Relaxed structures from a DFT study of the Σ9 (221)[1-10] symmetric tilt grain boundary in fcc Ag

They can include metastable forms and reference structures, such as a clean host or a free molecule. Learned potentials proposed many of the starting structures, and made any amorphous part.

One form of the boundary (Ag40), relaxed in r2SCAN:
{"group": "Pnma", "cell": {"a": 27.977, "b": 2.903, "c": 8.708}, "sites": [["Ag", "4c", 0.0127, 0.25, 0.8626], ["Ag", "4c", 0.0368, 0.75, 0.5842], ["Ag", "4c", 0.0601, 0.25, 0.304], ["Ag", "4c", 0.0862, 0.75, 0.0286], ["Ag", "4c", 0.1104, 0.25, 0.7525], ["Ag", "4c", 0.1324, 0.75, 0.4707], ["Ag", "4c", 0.1594, 0.25, 0.1917], ["Ag", "4c", 0.1855, 0.75, 0.9206], ["Ag", "4c", 0.2063, 0.25, 0.6359], ["Ag", "4c", 0.228, 0.75, 0.3663]]}

One form of the boundary (Ag36), relaxed in r2SCAN:
{"group": "Pmn2_1", "cell": {"a": 2.903, "b": 8.708, "c": 25.386}, "sites": [["Ag", "2a", 0, 0.0519, 0.2938], ["Ag", "2a", 0, 0.1214, 0.3973], ["Ag", "2a", 0, 0.1674, 0.9132], ["Ag", "2a", 0, 0.2189, 0.7677], ["Ag", "2a", 0, 0.2756, 0.0267], ["Ag", "2a", 0, 0.3352, 0.6618], ["Ag", "2a", 0, 0.3871, 0.1356], ["Ag", "2a", 0, 0.4466, 0.5554], ["Ag", "2a", 0, 0.4965, 0.2436], ["Ag", "2a", 0, 0.5535, 0.4491], ["Ag", "2a", 0, 0.6205, 0.3454], ["Ag", "2a", 0, 0.6682, 0.8292], ["Ag", "2a", 0, 0.7176, 0.975], ["Ag", "2a", 0, 0.7771, 0.7161], ["Ag", "2a", 0, 0.8339, 0.0809], ["Ag", "2a", 0, 0.8886, 0.6072], ["Ag", "2a", 0, 0.9452, 0.1873], ["Ag", "2a", 0, 0.9976, 0.499]]}

One form of the boundary (Ag36), relaxed in r2SCAN:
{"group": "Pnma", "cell": {"a": 8.708, "b": 2.903, "c": 25.387}, "sites": [["Ag", "4c", 0.0263, 0.25, 0.9053], ["Ag", "4c", 0.0318, 0.75, 0.3537], ["Ag", "4c", 0.0823, 0.75, 0.208], ["Ag", "4c", 0.0846, 0.25, 0.5404], ["Ag", "4c", 0.1289, 0.75, 0.724], ["Ag", "4c", 0.1378, 0.25, 0.0142], ["Ag", "4c", 0.196, 0.25, 0.4341], ["Ag", "4c", 0.1972, 0.75, 0.8276], ["Ag", "4c", 0.2471, 0.25, 0.1223]]}

One form of the boundary (Ag38), relaxed in r2SCAN:
{"group": "Pnnm", "cell": {"a": 8.708, "b": 26.635, "c": 2.903}, "sites": [["Ag", "2a", 0, 0, 0], ["Ag", "4g", 0.0045, 0.7269, 0], ["Ag", "4g", 0.0574, 0.4493, 0.5], ["Ag", "4g", 0.0585, 0.8178, 0.5], ["Ag", "4g", 0.1089, 0.6264, 0], ["Ag", "4g", 0.1092, 0.1031, 0], ["Ag", "4g", 0.1663, 0.9224, 0.5], ["Ag", "4g", 0.1704, 0.3453, 0.5], ["Ag", "4g", 0.2237, 0.5258, 0], ["Ag", "4g", 0.2258, 0.2039, 0]]}

The boundary's supercell (Ag120), relaxed in r2SCAN:
120
Lattice="8.7081 0 0 0 8.7081 0 0 0 27.9773" pbc="T T T"
Ag 1.455 7.736 0.176
Ag 4.358 7.735 0.177
Ag 7.26 7.735 0.177
Ag 0.002 1.456 0.843
Ag 2.905 1.456 0.843
Ag 5.808 1.456 0.842
Ag 1.455 3.901 1.497
Ag 4.358 3.902 1.497
Ag 7.261 3.902 1.496
Ag 0.004 6.304 2.226
Ag 2.906 6.304 2.226
Ag 5.809 6.303 2.226
Ag 1.453 -0.001 2.912
Ag 4.357 8.706 2.913
Ag 7.259 8.706 2.913
Ag 0.002 2.451 3.518
Ag 2.907 2.451 3.518
Ag 5.809 2.452 3.518
Ag 1.454 4.89 4.264
Ag 4.357 4.891 4.265
Ag 7.26 4.891 4.264
Ag 0 7.241 5.02
Ag 2.903 7.242 5.019
Ag 5.806 7.241 5.02
Ag 1.457 1.027 5.594
Ag 4.36 1.026 5.594
Ag 7.262 1.027 5.594
Ag 0.004 3.385 6.184
Ag 2.907 3.384 6.184
Ag 5.809 3.386 6.184
Ag 1.446 7.728 7.43
Ag 4.349 7.727 7.43
Ag 7.251 7.728 7.43
Ag 2.895 5.373 8.032
Ag 5.799 5.372 8.036
Ag 8.701 5.373 8.033
Ag 1.45 2.874 8.591
Ag 4.352 2.875 8.593
Ag 7.255 2.873 8.592
Ag 2.899 0.525 9.351
Ag 5.801 0.525 9.351
Ag 8.705 0.525 9.352
Ag 1.445 6.796 10.101
Ag 4.349 6.796 10.102
Ag 7.252 6.797 10.102
Ag 2.9 4.34 10.706
Ag 5.802 4.339 10.707
Ag 8.706 4.338 10.705
Ag 1.447 1.937 11.389
Ag 4.35 1.937 11.39
Ag 7.252 1.937 11.389
Ag 2.898 8.245 12.122
Ag 5.8 8.244 12.122
Ag 8.704 8.245 12.122
Ag 1.448 5.796 12.775
Ag 4.351 5.797 12.776
Ag 7.255 5.797 12.775
Ag 2.9 3.369 13.441
Ag 5.802 3.368 13.442
Ag 8.705 3.368 13.441
Ag 1.448 0.973 14.166
Ag 4.35 0.973 14.165
Ag 7.253 0.972 14.165
Ag 2.9 7.252 14.831
Ag 5.803 7.252 14.831
Ag 8.706 7.253 14.831
Ag 1.448 4.806 15.485
Ag 4.351 4.806 15.486
Ag 7.253 4.807 15.485
Ag 2.9 2.405 16.215
Ag 5.802 2.404 16.215
Ag 8.704 2.404 16.215
Ag 1.449 0.002 16.902
Ag 4.352 0.002 16.901
Ag 7.255 0.001 16.9
Ag 2.899 6.256 17.507
Ag 5.801 6.257 17.507
Ag 8.706 6.257 17.507
Ag 1.448 3.818 18.253
Ag 4.351 3.817 18.253
Ag 7.254 3.818 18.253
Ag 0 1.467 19.008
Ag 2.902 1.467 19.008
Ag 5.805 1.466 19.008
Ag 1.446 7.682 19.583
Ag 4.348 7.682 19.582
Ag 7.251 7.681 19.582
Ag 2.899 5.323 20.173
Ag 5.801 5.324 20.173
Ag 8.704 5.324 20.173
Ag 1.457 0.98 21.419
Ag 4.359 0.981 21.418
Ag 7.262 0.98 21.418
Ag 0.007 3.335 22.022
Ag 2.909 3.336 22.024
Ag 5.813 3.335 22.021
Ag 1.453 5.835 22.58
Ag 4.356 5.834 22.581
Ag 7.258 5.834 22.58
Ag 0.003 8.183 23.341
Ag 2.907 8.184 23.34
Ag 5.809 8.183 23.34
Ag 1.457 1.911 24.091
Ag 4.359 1.912 24.09
Ag 7.263 1.912 24.09
Ag 0.003 4.37 24.693
Ag 2.906 4.369 24.696
Ag 5.808 4.368 24.694
Ag 1.456 6.771 25.378
Ag 4.358 6.771 25.378
Ag 7.261 6.771 25.378
Ag 0.004 0.464 26.111
Ag 2.908 0.464 26.11
Ag 5.81 0.463 26.11
Ag 1.453 2.911 26.764
Ag 4.357 2.911 26.764
Ag 7.26 2.912 26.764
Ag 0.004 5.34 27.43
Ag 2.906 5.34 27.43
Ag 5.809 5.34 27.43

The cleaved cell (Ag40), relaxed in r2SCAN:
40
Lattice="2.9027 0 0 0 8.7081 0 0 0 40.9773" pbc="T T F"
Ag 1.46 7.705 7.095
Ag 0.008 5.328 7.699
Ag 1.459 2.939 8.325
Ag 0.008 0.561 8.968
Ag 1.459 6.82 9.748
Ag 0.008 4.366 10.395
Ag 1.459 1.932 11.065
Ag 0.008 8.245 11.776
Ag 1.459 5.808 12.444
Ag 0.007 3.375 13.118
Ag 1.458 0.975 13.833
Ag 0.006 7.261 14.501
Ag 1.458 4.82 15.162
Ag 0.006 2.421 15.896
Ag 1.456 0.013 16.573
Ag 0.008 6.268 17.19
Ag 1.458 3.835 17.948
Ag 0.001 1.473 18.683
Ag 1.465 7.703 19.257
Ag 0.01 5.354 19.871
Ag 1.436 1 21.107
Ag 2.884 3.349 21.72
Ag 1.445 5.827 22.295
Ag 2.891 8.189 23.03
Ag 1.438 1.913 23.787
Ag 2.893 4.367 24.405
Ag 1.44 6.775 25.081
Ag 2.891 0.466 25.815
Ag 1.44 2.907 26.476
Ag 2.891 5.329 27.144
Ag 1.439 7.729 27.859
Ag 2.89 1.454 28.534
Ag 1.439 3.891 29.201
Ag 2.89 6.286 29.912
Ag 1.439 0.012 30.583
Ag 2.89 2.466 31.229
Ag 1.438 4.915 32.009
Ag 2.89 7.293 32.652
Ag 1.438 0.974 33.279
Ag 2.89 3.351 33.882
